Relaxed structures: Fm-3m BaF2(111) on F-43m CdS(111)A

4 cells of BaF2(111) on 4 of CdS(111)A, with [1-10] along [10-1]; the film is strained by −4.8% and −4.8% in the plane and +4.5% along its normal. The learned potential PET-MAD placed the film on the substrate, for up to three pairs of terminations. DFT then relaxed up to 6 Å on each side of the interface, with the rest of the substrate held and the rest of the film rigid, and the same atoms of each slab alone.

The interface (24 Ba, 28 Cd, 48 F and 28 S atoms), relaxed in r2SCAN+rVV10:
128
Lattice="8.2902 0 0 -4.1451 7.1795 0 0 0 57.6" pbc="T T F"
Cd 2.061 1.176 6.591
S 2.071 5.981 7.407
S 0.082 2.338 7.577
S 4.052 2.338 7.557
S -2.072 6.07 7.585
Cd 6.21 3.574 8.208
Cd 2.069 3.78 8.513
Cd 0.167 7.077 8.519
Cd 3.975 7.074 8.525
S 6.218 3.588 10.82
S 2.072 3.595 11.021
S 0.005 7.177 11.026
S 4.141 7.179 11.029
Cd 2.072 1.197 11.805
Cd 6.218 1.197 11.805
Cd 0 4.786 11.805
Cd 4.145 4.786 11.805
S 2.072 1.197 14.343
S 6.218 1.197 14.343
S 0 4.786 14.343
S 4.145 4.786 14.343
Cd 0 2.393 15.189
Cd 4.145 2.393 15.189
Cd -2.073 5.983 15.189
Cd 2.072 5.983 15.189
S 0 2.393 17.727
S 4.145 2.393 17.727
S -2.073 5.983 17.727
S 2.072 5.983 17.727
Cd 0 0 18.573
Cd 4.145 0 18.573
Cd -2.073 3.59 18.573
Cd 2.072 3.59 18.573
S 0 0 21.112
S 4.145 0 21.112
S -2.073 3.59 21.112
S 2.072 3.59 21.112
Cd 2.072 1.197 21.958
Cd 6.218 1.197 21.958
Cd 0 4.786 21.958
Cd 4.145 4.786 21.958
S 2.077 1.202 24.483
S 6.228 1.2 24.483
S 0.002 4.792 24.526
S 4.15 4.795 24.483
Cd 4.155 2.398 25.268
Cd 0.009 2.369 25.371
Cd -2.092 6.004 25.372
Cd 2.102 6 25.368
S 4.165 2.403 27.843
S 0.017 2.184 27.907
S -2.261 6.112 27.908
S 2.277 6.102 27.902
Cd -1.923 3.682 28.07
Cd 1.965 3.672 28.07
Cd 0.012 7.037 28.07
F 4.168 0.016 30.438
F -2.048 3.607 30.439
F 2.098 3.605 30.439
F 0.026 0.017 30.716
Ba 0.025 2.393 31.422
Ba 4.17 2.409 31.427
Ba -2.063 6.008 31.423
Ba 2.113 6.008 31.418
F 6.213 1.23 32.449
F 0.026 4.804 32.438
F 4.17 4.768 32.449
F 2.128 1.231 32.45
F 0.029 2.407 34.124
F 4.174 2.41 34.132
F -2.047 6.002 34.124
F 2.104 6.002 34.123
Ba 2.102 1.214 35.143
Ba 6.246 1.214 35.142
Ba 0.029 4.804 35.133
Ba 4.174 4.803 35.143
F 0.029 0.017 36.156
F 4.174 0.017 36.156
F -2.044 3.607 36.156
F 2.102 3.607 36.156
F 2.102 1.214 37.864
F 6.247 1.214 37.864
F 0.029 4.804 37.864
F 4.174 4.804 37.864
Ba 0.029 0.017 38.868
Ba 4.174 0.017 38.868
Ba -2.044 3.607 38.868
Ba 2.101 3.607 38.868
F 0.029 2.41 39.871
F 4.174 2.41 39.871
F -2.044 6 39.871
F 2.101 6 39.871
F 0.029 0.017 41.58
F 4.174 0.017 41.58
F -2.043 3.607 41.58
F 2.102 3.607 41.58
Ba 0.029 2.41 42.583
Ba 4.174 2.41 42.583
Ba -2.044 6 42.583
Ba 2.101 6 42.583
F 2.102 1.214 43.586
F 6.247 1.214 43.586
F 0.029 4.804 43.586
F 4.174 4.804 43.586
F 0.029 2.41 45.295
F 4.174 2.41 45.295
F -2.043 6 45.295
F 2.102 6 45.295
Ba 2.096 1.213 46.306
Ba 6.241 1.213 46.306
Ba 0.023 4.803 46.306
Ba 4.168 4.803 46.306
F 0.029 0.018 47.322
F 4.174 0.018 47.322
F -2.043 3.608 47.322
F 2.102 3.608 47.322
F 2.101 1.209 49.001
F 6.246 1.209 49.001
F 0.028 4.799 49.001
F 4.173 4.799 49.001
Ba 0.026 0.01 50.022
Ba 4.171 0.01 50.022
Ba -2.046 3.6 50.022
Ba 2.099 3.6 50.022
F 0.029 2.407 50.995
F 4.174 2.407 50.995
F -2.044 5.997 50.995
F 2.102 5.997 50.995

The strained slab of Fm-3m BaF2(111) alone (24 Ba and 48 F atoms), relaxed in r2SCAN+rVV10:
72
Lattice="8.2902 0 0 -4.1451 7.1795 0 0 0 33.6" pbc="T T F"
F 0.042 0.02 6.529
F 4.187 0.02 6.529
F -2.031 3.61 6.529
F 2.114 3.61 6.529
Ba 0.041 2.413 7.502
Ba 4.186 2.413 7.502
Ba -2.032 6.002 7.502
Ba 2.113 6.002 7.502
F 2.115 1.216 8.524
F 6.26 1.216 8.524
F 0.042 4.806 8.524
F 4.187 4.806 8.524
F 0.042 2.415 10.205
F 4.187 2.415 10.205
F -2.03 6.004 10.205
F 2.115 6.004 10.205
Ba 2.114 1.218 11.22
Ba 6.259 1.218 11.22
Ba 0.042 4.807 11.22
Ba 4.187 4.807 11.22
F 0.043 0.022 12.232
F 4.188 0.022 12.232
F -2.029 3.611 12.232
F 2.116 3.611 12.232
F 2.116 1.218 13.94
F 6.261 1.218 13.94
F 0.043 4.808 13.94
F 4.188 4.808 13.94
Ba 0.043 0.022 14.944
Ba 4.188 0.022 14.944
Ba -2.03 3.611 14.944
Ba 2.115 3.611 14.944
F 0.043 2.415 15.947
F 4.188 2.415 15.947
F -2.03 6.005 15.947
F 2.116 6.005 15.947
F 0.043 0.022 17.655
F 4.188 0.022 17.655
F -2.029 3.611 17.655
F 2.116 3.611 17.655
Ba 0.043 2.415 18.659
Ba 4.188 2.415 18.659
Ba -2.03 6.005 18.659
Ba 2.115 6.005 18.659
F 2.116 1.218 19.662
F 6.261 1.218 19.662
F 0.043 4.808 19.662
F 4.188 4.808 19.662
F 0.043 2.415 21.371
F 4.188 2.415 21.371
F -2.029 6.005 21.371
F 2.116 6.005 21.371
Ba 2.11 1.218 22.382
Ba 6.255 1.218 22.382
Ba 0.037 4.807 22.382
Ba 4.182 4.807 22.382
F 0.043 0.023 23.398
F 4.189 0.023 23.398
F -2.029 3.612 23.398
F 2.116 3.612 23.398
F 2.115 1.214 25.076
F 6.26 1.214 25.076
F 0.042 4.803 25.076
F 4.187 4.803 25.076
Ba 0.04 0.015 26.098
Ba 4.185 0.015 26.098
Ba -2.032 3.604 26.098
Ba 2.113 3.604 26.098
F 0.043 2.411 27.071
F 4.188 2.411 27.071
F -2.029 6.001 27.071
F 2.116 6.001 27.071

The interface (24 Ba, 28 Cd, 48 F and 28 S atoms), relaxed in r2SCAN+rVV10:
128
Lattice="8.2902 0 0 -4.1451 7.1795 0 0 0 57.6" pbc="T T F"
S 4.142 2.344 6.519
S -2.031 6.013 6.522
S 2.023 6.007 6.519
Cd 4.143 0.003 7.473
Cd 2.458 3.814 7.515
Cd 5.827 3.816 7.509
Cd 4.139 6.735 7.511
S -0.002 0.014 10.002
S 4.142 0 10.038
S -2.066 3.585 10.002
S 2.059 3.585 10.005
Cd 2.086 1.189 10.844
Cd 6.199 1.188 10.843
Cd -0.005 4.804 10.844
Cd 4.142 4.788 10.862
S 2.072 1.197 13.385
S 6.218 1.197 13.385
S 0 4.786 13.385
S 4.145 4.786 13.385
Cd 0 2.393 14.232
Cd 4.145 2.393 14.232
Cd -2.073 5.983 14.232
Cd 2.072 5.983 14.232
S 0 2.393 16.77
S 4.145 2.393 16.77
S -2.073 5.983 16.77
S 2.072 5.983 16.77
Cd 0 0 17.616
Cd 4.145 0 17.616
Cd -2.073 3.59 17.616
Cd 2.072 3.59 17.616
S 0 0 20.154
S 4.145 0 20.154
S -2.073 3.59 20.154
S 2.072 3.59 20.154
Cd 2.072 1.197 21
Cd 6.218 1.197 21
Cd 0 4.786 21
Cd 4.145 4.786 21
S 2.072 1.197 23.539
S 6.218 1.197 23.539
S 0 4.786 23.539
S 4.145 4.786 23.539
Cd 2.074 5.99 23.882
Cd 0.021 2.393 24.507
Cd 4.127 2.393 24.506
Cd -2.07 5.993 24.497
S 2.062 5.839 26.287
S 0.041 2.335 27.139
S 4.096 2.338 27.138
S -2.078 6.03 27.129
Cd 6.215 3.576 27.715
Cd 0.279 7.007 27.723
Cd 3.859 7.001 27.713
Cd 2.07 3.82 27.909
S 2.074 6.061 29.345
F -2.076 3.625 30.08
F 2.069 3.324 30.333
F 0.194 0.145 30.603
F 3.948 0.149 30.587
Ba 6.217 1.205 31.439
Ba 4.113 4.849 31.418
Ba 0.031 4.851 31.415
Ba 2.072 1.247 31.737
F -0.087 2.513 32.52
F 4.23 2.511 32.523
F -2.072 5.905 32.506
F 2.071 6 32.571
F 6.218 1.233 34.192
F 0.007 4.84 34.194
F 4.139 4.84 34.195
F 2.072 1.245 34.322
Ba -0.022 2.453 35.242
Ba 4.166 2.453 35.243
Ba -2.072 6.005 35.238
Ba 2.073 6.028 35.235
F 0 0.047 36.25
F 4.145 0.047 36.25
F -2.072 3.637 36.25
F 2.073 3.637 36.25
F 0 2.44 37.959
F 4.146 2.44 37.959
F -2.072 6.03 37.959
F 2.073 6.03 37.959
Ba 0 0.047 38.962
Ba 4.145 0.047 38.962
Ba -2.072 3.637 38.962
Ba 2.073 3.637 38.962
F 2.073 1.244 39.965
F 6.218 1.244 39.965
F 0 4.833 39.965
F 4.145 4.833 39.965
F 0.001 0.047 41.674
F 4.146 0.047 41.674
F -2.072 3.637 41.674
F 2.073 3.637 41.674
Ba 2.073 1.244 42.678
Ba 6.218 1.244 42.678
Ba 0 4.833 42.678
Ba 4.145 4.833 42.678
F 0 2.44 43.681
F 4.145 2.44 43.681
F -2.072 6.03 43.681
F 2.073 6.03 43.681
F 2.073 1.244 45.389
F 6.218 1.244 45.389
F 0 4.834 45.389
F 4.146 4.834 45.389
Ba -0.002 2.435 46.401
Ba 4.143 2.435 46.401
Ba -2.075 6.025 46.401
Ba 2.071 6.025 46.401
F 0 0.048 47.417
F 4.145 0.048 47.417
F -2.073 3.638 47.417
F 2.072 3.638 47.417
F 0.004 2.437 49.095
F 4.149 2.437 49.095
F -2.069 6.027 49.095
F 2.077 6.027 49.095
Ba 0.005 0.041 50.117
Ba 4.15 0.041 50.117
Ba -2.067 3.631 50.117
Ba 2.078 3.631 50.117
F 2.076 1.242 51.09
F 6.221 1.242 51.09
F 0.003 4.832 51.09
F 4.148 4.832 51.09
